Relaxed structures: R-3m BaNiF6(10-10) on I4/mmm Ca4P2O(001)

2 cells of BaNiF6(10-10) on 5 of Ca4P2O(001), with [1-21-3] along [2-10]; the film is strained by +2.5% and −2.2% in the plane and +0.5% along its normal. The learned potential PET-MAD placed the film on the substrate, for up to three pairs of terminations. DFT then relaxed up to 6 Å on each side of the interface, with the rest of the substrate held and the rest of the film rigid, and the same atoms of each slab alone.

The interface (18 Ba, 60 Ca, 108 F, 18 Ni, 15 O and 30 P atoms), relaxed in r2SCAN+rVV10:
249
Lattice="4.4829 8.9659 0 -8.9659 4.4829 0 0 0 56" pbc="T T F"
Ca 0.003 0.005 7.064
Ca -4.48 4.488 7.064
Ca 0.002 4.488 7.064
Ca -4.48 8.971 7.064
Ca 0.003 8.971 7.064
P -2.247 2.239 7.513
P -6.73 6.722 7.513
P -2.247 6.722 7.513
P 2.236 6.722 7.513
P -2.247 11.205 7.513
O -4.484 4.481 9.534
O -0.001 4.481 9.534
O -4.484 8.964 9.534
O -0.001 8.964 9.534
O 4.482 8.964 9.534
Ca -0.003 2.241 9.577
Ca -6.727 4.482 9.575
Ca -2.244 4.482 9.575
Ca 2.239 4.482 9.575
Ca -4.486 6.724 9.577
Ca -0.003 6.724 9.577
Ca -2.244 8.965 9.575
Ca 2.239 8.965 9.575
Ca -4.486 11.207 9.577
Ca -0.003 11.207 9.577
P -2.241 2.241 11.634
P -6.724 6.724 11.634
P -2.241 6.724 11.634
P 2.241 6.724 11.634
P -2.241 11.207 11.634
Ca 0 0 12.193
Ca -4.483 4.483 12.193
Ca 0 4.483 12.193
Ca -4.483 8.966 12.193
Ca 0 8.966 12.193
Ca -2.241 2.241 14.497
Ca -6.724 6.724 14.497
Ca -2.241 6.724 14.497
Ca 2.241 6.724 14.497
Ca -2.241 11.207 14.497
P 0 0 15.056
P -4.483 4.483 15.056
P 0 4.483 15.056
P -4.483 8.966 15.056
P 0 8.966 15.056
Ca -4.483 2.241 17.097
O -2.241 2.241 17.097
Ca 0 2.241 17.097
Ca -6.724 4.483 17.097
Ca -2.241 4.483 17.097
Ca 2.241 4.483 17.097
O -6.724 6.724 17.097
Ca -4.483 6.724 17.097
O -2.241 6.724 17.097
Ca 0 6.724 17.097
O 2.241 6.724 17.097
Ca -2.242 8.966 17.097
Ca 2.241 8.966 17.097
Ca -4.483 11.207 17.097
O -2.241 11.207 17.097
P 0 0 19.138
P -4.483 4.483 19.138
P 0 4.483 19.138
P -4.483 8.966 19.138
P 0 8.966 19.138
Ca -2.241 2.241 19.698
Ca -6.724 6.724 19.698
Ca -2.241 6.724 19.698
Ca 2.241 6.724 19.698
Ca -2.241 11.207 19.698
Ca 0 0 22.001
Ca -4.483 4.483 22.001
Ca 0 4.483 22.001
Ca -4.483 8.966 22.001
Ca 0 8.966 22.001
P -2.241 2.241 22.56
P -6.724 6.724 22.56
P -2.241 6.724 22.56
P 2.241 6.724 22.56
P -2.241 11.207 22.56
O -0.011 8.969 24.246
O 0.011 0.025 24.287
O -4.444 4.498 24.322
O 0.01 4.487 24.269
O -4.468 8.977 24.315
Ca -4.427 11.234 24.493
Ca 0.092 2.247 24.641
Ca -6.7 4.506 24.567
Ca -2.212 4.479 24.603
Ca -4.533 6.749 24.567
Ca 2.231 8.991 24.558
Ca 0.011 6.739 24.675
Ca -6.724 8.943 24.664
Ca -2.217 9.026 24.673
Ca -0.038 11.207 24.655
P 2.355 6.779 26.329
P -2.2 2.215 26.453
P -2.315 6.711 26.472
P -2.26 11.363 26.488
P -6.687 6.622 26.558
Ca -4.34 13.258 27.544
Ca -4.578 4.976 27.622
Ca -4.495 9.647 27.653
F -2.587 1.299 27.979
F -1.487 6.643 28.031
Ca 1.113 3.702 28.639
F -0.155 1.659 28.912
F -2.837 9.096 28.896
F -4.616 11.579 28.902
F -4.394 3.349 28.968
Ca -0.887 10.292 29.023
F -5.895 8.934 29.167
F -3.597 6.049 29.369
Ni -1.815 1.503 29.689
Ni -2.199 7.196 29.752
F -0.741 8.248 30.037
F 1.018 10.279 30.382
F 0.732 3.717 30.761
F -1.162 5.713 30.815
F -1.807 11.008 30.886
F 1.418 6.206 30.959
Ba -3.187 4.022 31.245
F -1.193 1.806 31.297
F -2.975 7.811 31.254
Ba -4.943 10.43 31.267
F -5.648 4.703 31.534
F -3.546 12.688 31.749
Ni 0.428 5.091 31.965
Ni -1.984 12.047 32.395
Ba -7.578 6.307 32.806
Ba -0.872 8.683 32.799
F -6.702 8.966 32.801
F -4.801 2.475 32.948
F -0.595 3.926 32.915
F -2.98 10.38 33.097
F 0.138 6.341 33.197
F 3.304 7.435 33.339
F -3.325 5.231 33.378
F -6.694 4.002 33.897
F -0.733 0.999 34.048
F -5.249 6.882 33.992
F 1.451 9.155 33.99
F -2.963 7.729 34.071
Ni -3.763 6.278 34.784
Ni 2.953 8.509 34.765
Ba -2.651 2.878 34.996
Ba -4.912 9.609 34.974
F -4.559 4.841 35.506
F -2.262 5.683 35.517
F -7.509 6.388 35.467
F 2.165 7.082 35.506
F -0.784 8.629 35.467
F -4.504 12.407 35.517
F -0.427 3.489 36.166
F 1.87 4.33 36.179
F -4.148 7.266 36.217
F 2.576 9.507 36.217
F -2.668 10.214 36.166
F -0.371 11.054 36.179
Ni 1.084 2.904 36.893
Ba -6.761 4.023 36.895
Ba -0.036 6.265 36.895
Ni -1.158 9.629 36.893
F 0.298 1.479 37.609
F -2.652 3.025 37.57
F -6.372 6.804 37.621
F -1.944 8.203 37.609
F 0.353 9.045 37.621
F -4.894 9.75 37.57
F 0.709 3.904 38.32
F -4.536 4.61 38.269
F -2.239 5.45 38.282
F 2.188 6.852 38.269
F -1.533 10.628 38.32
F -4.481 12.175 38.282
Ni -3.026 4.025 38.997
Ba -4.146 7.386 38.999
Ba 2.579 9.627 38.999
Ni -5.267 10.749 38.997
F -3.812 2.599 39.713
F -1.515 3.441 39.725
F -6.762 4.146 39.674
F -0.037 6.388 39.674
F -6.053 9.324 39.713
F -3.756 10.166 39.725
F 0.32 1.248 40.373
F -3.401 5.024 40.424
F -6.348 6.571 40.386
F 3.324 7.266 40.424
F -1.921 7.972 40.373
F 0.376 8.813 40.386
Ba 0.711 4.023 41.102
Ni -7.135 5.146 41.1
Ni -0.411 7.387 41.1
Ba -1.531 10.748 41.102
F -5.624 4.562 41.828
F -1.197 5.961 41.816
F 1.1 6.804 41.828
F -4.147 7.508 41.777
F 2.578 9.75 41.777
F -3.438 12.686 41.816
F -3.789 2.369 42.476
F -1.492 3.209 42.489
F -7.51 6.145 42.528
F -0.786 8.387 42.528
F -6.03 9.093 42.476
F -3.733 9.934 42.489
Ni -2.283 1.786 43.205
Ba -3.396 5.165 43.206
Ba 3.328 7.407 43.206
Ni -4.525 8.51 43.205
F -5.333 7.097 43.924
F 1.392 9.338 43.924
F -0.786 1.186 43.953
F 0.71 4.03 43.964
F -3.027 7.91 43.953
F -1.531 10.754 43.964
F -2.658 2.807 44.619
F -5.521 4.22 44.614
F -1.137 5.688 44.592
F 1.204 6.462 44.614
F -4.9 9.532 44.619
F -3.379 12.413 44.592
Ba -7.474 6.174 45.329
Ba -0.75 8.415 45.329
Ni 0.349 5.095 45.36
Ni -1.892 11.82 45.36
F -3.477 5.419 46.046
F 3.247 7.66 46.046
F -0.479 3.725 46.132
F -2.721 10.449 46.132
F 1.817 4.48 46.154
F -0.425 11.204 46.154
F -6.732 3.899 46.731
F -0.007 6.14 46.731
F -0.711 1.106 46.835
F -5.359 7.019 46.816
F -2.953 7.83 46.835
F 1.366 9.26 46.816
Ba -2.718 3.077 47.33
Ba -4.959 9.801 47.33
Ni -3.817 6.404 47.526
Ni 2.907 8.645 47.526
F -4.627 4.995 48.204
F -2.33 5.768 48.217
F 2.098 7.236 48.204
F -4.572 12.492 48.217
F -4.166 7.424 48.925
F 2.558 9.665 48.925

The strained slab of R-3m BaNiF6(10-10) alone (18 Ba, 108 F and 18 Ni atoms), relaxed in r2SCAN+rVV10:
144
Lattice="4.4829 8.9659 0 -8.9659 4.4829 0 0 0 33.6" pbc="T T F"
F -1.493 0.757 6.948
F -3.735 7.481 6.949
F -3.379 2.418 7.52
F -5.62 9.143 7.52
F -1.095 3.164 7.79
F -3.337 9.889 7.789
Ni -1.973 1.74 8.333
Ni -4.214 8.464 8.333
Ba -3.053 5.067 8.482
Ba -5.295 11.791 8.482
F -5.125 7.014 8.908
F 1.599 9.255 8.908
F 1.068 4.29 9.092
F -1.174 11.014 9.092
F -0.511 1.079 9.157
F -2.752 7.804 9.157
F -0.817 5.932 9.563
F -3.058 12.656 9.563
F -2.453 2.689 9.793
F -5.242 4.443 9.776
F 1.483 6.684 9.776
F -4.694 9.414 9.793
Ni 0.597 5.299 10.446
Ni -1.645 12.023 10.445
Ba -7.267 6.452 10.464
Ba -0.543 8.693 10.464
F -0.317 3.92 11.089
F -2.559 10.644 11.089
F -3.091 5.371 11.179
F 3.633 7.612 11.179
F -4.718 2.435 11.317
F 2.006 4.677 11.317
F -6.576 4.1 11.829
F 0.148 6.341 11.829
F -4.982 6.967 11.845
F 1.742 9.209 11.845
F -0.437 1.069 11.912
F -2.678 7.793 11.912
Ba -2.386 2.993 12.569
Ni -3.488 6.373 12.597
Ni 3.237 8.615 12.597
Ba -4.627 9.717 12.568
F -4.284 4.946 13.307
F -1.987 5.788 13.319
F -7.233 6.493 13.268
F 2.441 7.188 13.307
F -0.509 8.734 13.268
F -4.228 12.513 13.319
F -0.151 3.595 13.967
F 2.145 4.435 13.98
F -3.873 7.371 14.018
F 2.852 9.613 14.018
F -2.393 10.319 13.967
F -0.096 11.16 13.98
Ni 1.359 3.01 14.694
Ba -6.485 4.129 14.696
Ba 0.239 6.37 14.696
Ni -0.882 9.734 14.694
F 0.573 1.584 15.41
F -2.377 3.131 15.371
F -6.096 6.909 15.422
F -1.669 8.308 15.41
F 0.628 9.15 15.422
F -4.618 9.855 15.371
F 0.984 4.009 16.122
F -4.261 4.715 16.07
F -1.964 5.556 16.083
F 2.463 6.957 16.07
F -1.258 10.733 16.122
F -4.205 12.28 16.083
Ni -2.75 4.13 16.798
Ba -3.87 7.491 16.8
Ba 2.854 9.732 16.8
Ni -4.992 10.855 16.798
F -3.537 2.705 17.514
F -1.24 3.547 17.526
F -6.486 4.252 17.475
F 0.238 6.493 17.475
F -5.778 9.429 17.514
F -3.481 10.271 17.526
F 0.596 1.353 18.174
F -3.126 5.13 18.225
F -6.073 6.677 18.187
F 3.599 7.371 18.225
F -1.646 8.078 18.174
F 0.651 8.918 18.187
Ba 0.986 4.129 18.904
Ni -6.86 5.251 18.902
Ni -0.135 7.492 18.902
Ba -1.255 10.853 18.904
F -1.63 0.889 19.578
F -7.646 3.825 19.618
F -5.349 4.668 19.629
F -0.922 6.067 19.618
F 1.375 6.909 19.629
F -3.871 7.614 19.578
F -3.514 2.474 20.277
F -1.217 3.314 20.29
F -7.235 6.251 20.329
F -0.51 8.492 20.329
F -5.755 9.198 20.277
F -3.458 10.039 20.29
Ni -2.008 1.891 21.006
Ba -3.121 5.271 21.008
Ba 3.603 7.512 21.008
Ni -4.25 8.615 21.006
F -5.057 7.202 21.725
F 1.667 9.444 21.725
F -0.51 1.291 21.754
F 0.986 4.135 21.765
F -2.752 8.015 21.754
F -1.256 10.86 21.765
F -2.383 2.913 22.42
F -5.245 4.326 22.415
F -0.862 5.794 22.393
F 1.479 6.567 22.415
F -4.624 9.637 22.42
F -3.103 12.518 22.393
Ba -7.199 6.279 23.13
Ba -0.475 8.521 23.13
Ni 0.625 5.201 23.161
Ni -1.617 11.925 23.161
F -3.202 5.524 23.847
F 3.522 7.765 23.847
F -0.204 3.83 23.933
F -2.445 10.554 23.933
F -4.632 2.344 23.955
F 2.092 4.585 23.955
F -6.456 4.004 24.533
F 0.268 6.246 24.533
F -0.436 1.211 24.636
F -5.083 7.124 24.617
F -2.677 7.936 24.636
F 1.641 9.365 24.617
Ba -2.442 3.182 25.131
Ba -4.684 9.906 25.131
Ni -3.542 6.509 25.327
Ni 3.182 8.751 25.327
F -4.351 5.1 26.005
F -2.055 5.873 26.018
F 2.373 7.341 26.005
F -4.296 12.598 26.018
F -3.891 7.529 26.726
F 2.833 9.771 26.726
